Relaxed structures from a DFT study of an adatom of Au on free-standing monolayer 2H-MoS2

They can include metastable forms and reference structures, such as a clean host or a free molecule. Learned potentials proposed many of the starting structures, and made any amorphous part.

A slab (AuMo81S162, charge -1), relaxed in r2SCAN+rVV10:
244
Lattice="28.5506 0 0 -14.2753 24.7256 0 0 0 19" pbc="T T F"
S 3.167 1.83 6.925
S 6.34 1.829 6.92
S 9.514 1.828 6.915
S 12.688 1.828 6.913
S 15.863 1.828 6.913
S 19.037 1.828 6.915
S 22.211 1.829 6.92
S 25.384 1.83 6.926
S -1.581 4.57 6.934
S 1.582 4.57 6.934
S 4.752 4.579 6.921
S 7.926 4.578 6.915
S 11.1 4.577 6.911
S 14.275 4.577 6.91
S 17.45 4.577 6.911
S 20.625 4.578 6.916
S 23.799 4.579 6.922
S -3.168 7.324 6.925
S 0 7.323 6.93
S 3.168 7.324 6.926
S 6.339 7.327 6.919
S 9.513 7.327 6.913
S 12.688 7.327 6.91
S 15.863 7.327 6.91
S 19.038 7.327 6.913
S 22.211 7.327 6.919
S -4.755 10.074 6.923
S -1.585 10.073 6.927
S 1.584 10.073 6.927
S 4.755 10.074 6.923
S 7.927 10.076 6.917
S 11.1 10.076 6.913
S 14.275 10.077 6.911
S 17.45 10.076 6.913
S 20.624 10.076 6.918
S -6.342 12.823 6.923
S -3.171 12.822 6.926
S 0 12.821 6.927
S 3.171 12.822 6.926
S 6.342 12.823 6.923
S 9.514 12.825 6.919
S 12.687 12.825 6.915
S 15.864 12.826 6.915
S 19.037 12.825 6.919
S -7.929 15.573 6.927
S -4.758 15.57 6.927
S -1.586 15.568 6.927
S 1.586 15.568 6.927
S 4.758 15.57 6.927
S 7.93 15.573 6.926
S 11.1 15.573 6.921
S 14.275 15.573 6.92
S 17.451 15.573 6.921
S -9.522 18.324 6.934
S -6.347 18.317 6.93
S -3.174 18.314 6.927
S 0 18.313 6.926
S 3.173 18.314 6.927
S 6.347 18.317 6.93
S 9.522 18.324 6.934
S 12.687 18.321 6.925
S 15.863 18.321 6.925
S -7.94 21.063 6.934
S -4.762 21.059 6.926
S -1.587 21.059 6.923
S 1.587 21.059 6.923
S 4.762 21.059 6.926
S 7.94 21.063 6.934
S 14.275 21.082 6.947
S -12.706 23.8 6.947
S -9.521 23.805 6.925
S -6.348 23.804 6.921
S -3.174 23.805 6.919
S 0 23.805 6.917
S 3.174 23.805 6.919
S 6.348 23.805 6.921
S 9.521 23.806 6.926
S 12.706 23.8 6.947
S 0 1.815 6.951
S -11.117 21.071 6.951
S 11.117 21.071 6.95
Mo 3.17 -0.001 8.468
Mo 6.345 -0.001 8.476
Mo 9.516 -0.002 8.474
Mo 12.689 -0.002 8.471
Mo 15.862 -0.002 8.471
Mo 19.035 -0.002 8.474
Mo 22.205 -0.001 8.477
Mo 25.38 -0.001 8.469
Mo 1.589 2.742 8.493
Mo 4.758 2.749 8.476
Mo 7.93 2.747 8.471
Mo 11.102 2.746 8.468
Mo 14.275 2.746 8.466
Mo 17.448 2.746 8.468
Mo 20.621 2.747 8.471
Mo 23.793 2.748 8.477
Mo 26.962 2.742 8.494
Mo -3.17 5.494 8.482
Mo 0 5.494 8.488
Mo 3.171 5.494 8.482
Mo 6.342 5.495 8.473
Mo 9.515 5.495 8.468
Mo 12.689 5.494 8.465
Mo 15.862 5.494 8.465
Mo 19.035 5.495 8.468
Mo 22.208 5.495 8.474
Mo -4.757 8.242 8.478
Mo -1.585 8.242 8.482
Mo 1.585 8.242 8.483
Mo 4.757 8.243 8.478
Mo 7.929 8.243 8.471
Mo 11.102 8.243 8.466
Mo 14.275 8.243 8.465
Mo 17.449 8.243 8.467
Mo 20.622 8.243 8.471
Mo -6.343 10.99 8.476
Mo -3.171 10.99 8.481
Mo 0 10.99 8.483
Mo 3.171 10.99 8.481
Mo 6.343 10.99 8.476
Mo 9.515 10.99 8.471
Mo 12.688 10.99 8.468
Mo 15.862 10.99 8.468
Mo 19.035 10.99 8.471
Mo -7.929 13.738 8.478
Mo -4.757 13.737 8.481
Mo -1.586 13.737 8.483
Mo 1.586 13.737 8.483
Mo 4.757 13.737 8.481
Mo 7.929 13.738 8.478
Mo 11.102 13.738 8.474
Mo 14.275 13.737 8.471
Mo 17.449 13.739 8.473
Mo -9.517 16.486 8.482
Mo -6.344 16.484 8.484
Mo -3.172 16.483 8.483
Mo 0 16.483 8.483
Mo 3.172 16.483 8.483
Mo 6.344 16.484 8.483
Mo 9.517 16.486 8.482
Mo 12.688 16.484 8.476
Mo 15.863 16.484 8.476
Mo -7.931 19.231 8.488
Mo -4.759 19.23 8.483
Mo -1.586 19.23 8.481
Mo 1.586 19.23 8.481
Mo 4.758 19.23 8.483
Mo 7.931 19.231 8.488
Mo 11.109 19.231 8.493
Mo 14.275 19.233 8.468
Mo 17.441 19.231 8.494
Mo -9.52 21.983 8.494
Mo -6.346 21.977 8.482
Mo -3.173 21.976 8.478
Mo 0 21.976 8.476
Mo 3.173 21.976 8.478
Mo 6.346 21.977 8.482
Mo 9.52 21.983 8.494
Mo 12.701 21.985 8.526
Mo 15.849 21.985 8.526
Mo 14.276 24.712 8.526
S 3.18 1.826 10.041
S 6.346 1.832 10.028
S 9.517 1.832 10.026
S 12.689 1.832 10.023
S 15.861 1.832 10.023
S 19.034 1.832 10.026
S 22.205 1.832 10.028
S 25.371 1.826 10.041
S -1.588 4.578 10.043
S 1.588 4.578 10.043
S 4.76 4.578 10.033
S 7.931 4.579 10.025
S 11.103 4.579 10.021
S 14.275 4.579 10.02
S 17.447 4.579 10.021
S 20.619 4.579 10.027
S 23.791 4.578 10.034
S -3.173 7.326 10.036
S 0 7.328 10.041
S 3.173 7.326 10.036
S 6.345 7.326 10.029
S 9.518 7.326 10.023
S 12.689 7.326 10.02
S 15.861 7.326 10.02
S 19.033 7.326 10.023
S 22.205 7.326 10.029
S -4.759 10.073 10.034
S -1.587 10.074 10.038
S 1.587 10.074 10.038
S 4.759 10.073 10.034
S 7.932 10.073 10.028
S 11.104 10.073 10.023
S 14.275 10.073 10.021
S 17.447 10.073 10.023
S 20.619 10.073 10.028
S -6.345 12.82 10.034
S -3.173 12.821 10.037
S 0 12.821 10.038
S 3.173 12.821 10.037
S 6.345 12.82 10.034
S 9.518 12.82 10.029
S 12.69 12.82 10.026
S 15.861 12.82 10.025
S 19.033 12.82 10.029
S -7.932 15.567 10.037
S -4.758 15.567 10.038
S -1.586 15.568 10.038
S 1.586 15.568 10.038
S 4.758 15.567 10.038
S 7.931 15.567 10.036
S 11.104 15.567 10.033
S 14.275 15.566 10.028
S 17.446 15.567 10.034
S -9.519 18.314 10.043
S -6.343 18.315 10.041
S -3.171 18.315 10.038
S 0 18.315 10.037
S 3.171 18.315 10.038
S 6.343 18.314 10.041
S 9.519 18.314 10.042
S 12.698 18.312 10.041
S 15.853 18.312 10.041
S -7.931 21.065 10.043
S -4.758 21.063 10.036
S -1.586 21.063 10.034
S 1.586 21.063 10.034
S 4.758 21.063 10.036
S 7.93 21.065 10.043
S -9.518 23.819 10.041
S -6.345 23.811 10.034
S -3.172 23.811 10.029
S 0 23.811 10.028
S 3.172 23.811 10.029
S 6.345 23.811 10.034
S 9.518 23.819 10.041
S 0 1.838 10.065
S -11.097 21.059 10.064
S 11.097 21.059 10.064
S 14.275 21.073 10.099
S -12.699 23.805 10.1
S 12.697 23.805 10.099
Au 14.283 22.897 12.09
